Relaxed point defects in Cu2ZnSnSe4 (I-4)

Each is one defect in a periodic cell, named by the atoms that it adds and removes. Nearby atoms may have rearranged, and its site needn't be the most stable one. Unless it was free, the lattice is the bulk crystal's, which may come from another functional.

One Se vacancy (Cu12Se23Sn6Zn6), relaxed in r2SCAN:
47
Lattice="2.8495 -8.5485 -5.692 2.8495 8.5485 -5.692 8.5485 -2.8495 5.692" pbc="T T T"
Cu 5.781 -2.864 -8.478
Cu 5.352 3.17 -8.233
Se 4.269 -4.137 -7.064
Se 7.177 -1.48 -7.12
Se 4.345 1.448 -7.029
Zn 5.996 -5.374 -6.004
Cu 8.567 -2.859 -5.73
Zn 5.792 -0.1 -5.726
Zn 11.297 0.019 -5.737
Cu 2.88 2.84 -5.706
Se 7.252 1.348 -4.35
Se 12.921 -4.396 -4.277
Se 7.263 -4.317 -4.28
Se 9.866 -1.393 -4.329
Se 4.186 -1.348 -4.32
Se 4.194 4.307 -4.318
Sn 5.364 -8.239 -3.177
Sn 11.385 -2.857 -2.854
Cu 2.84 0.026 -2.852
Sn 5.742 2.819 -2.88
Cu 8.538 -5.78 -2.808
Sn 5.677 -2.841 -2.841
Cu 8.545 -0.021 -2.841
Cu 8.519 5.732 -2.831
Se 7.106 -7.106 -1.439
Se 9.901 -4.378 -1.381
Se 1.52 -1.358 -1.371
Se 7.154 -1.325 -1.36
Se 4.238 1.316 -1.359
Se 9.939 1.305 -1.376
Se 7.19 4.334 -1.366
Se 9.907 -10.043 -1.348
Se 4.244 -4.385 -1.335
Cu 11.098 5.357 -0.294
Cu 5.763 -5.745 -0.015
Cu 11.372 -5.644 0.039
Zn 8.525 -2.864 -0.012
Zn 8.553 2.806 -0.004
Zn 2.918 -2.831 0.082
Cu 5.663 -0.051 0.065
Se 10.031 -7.175 1.326
Se 10.074 -1.486 1.339
Se 7.002 -4.205 1.379
Se 7.027 1.454 1.367
Se 4.3 -1.426 1.461
Sn 8.532 -5.688 2.831
Sn 8.55 -0.031 2.825
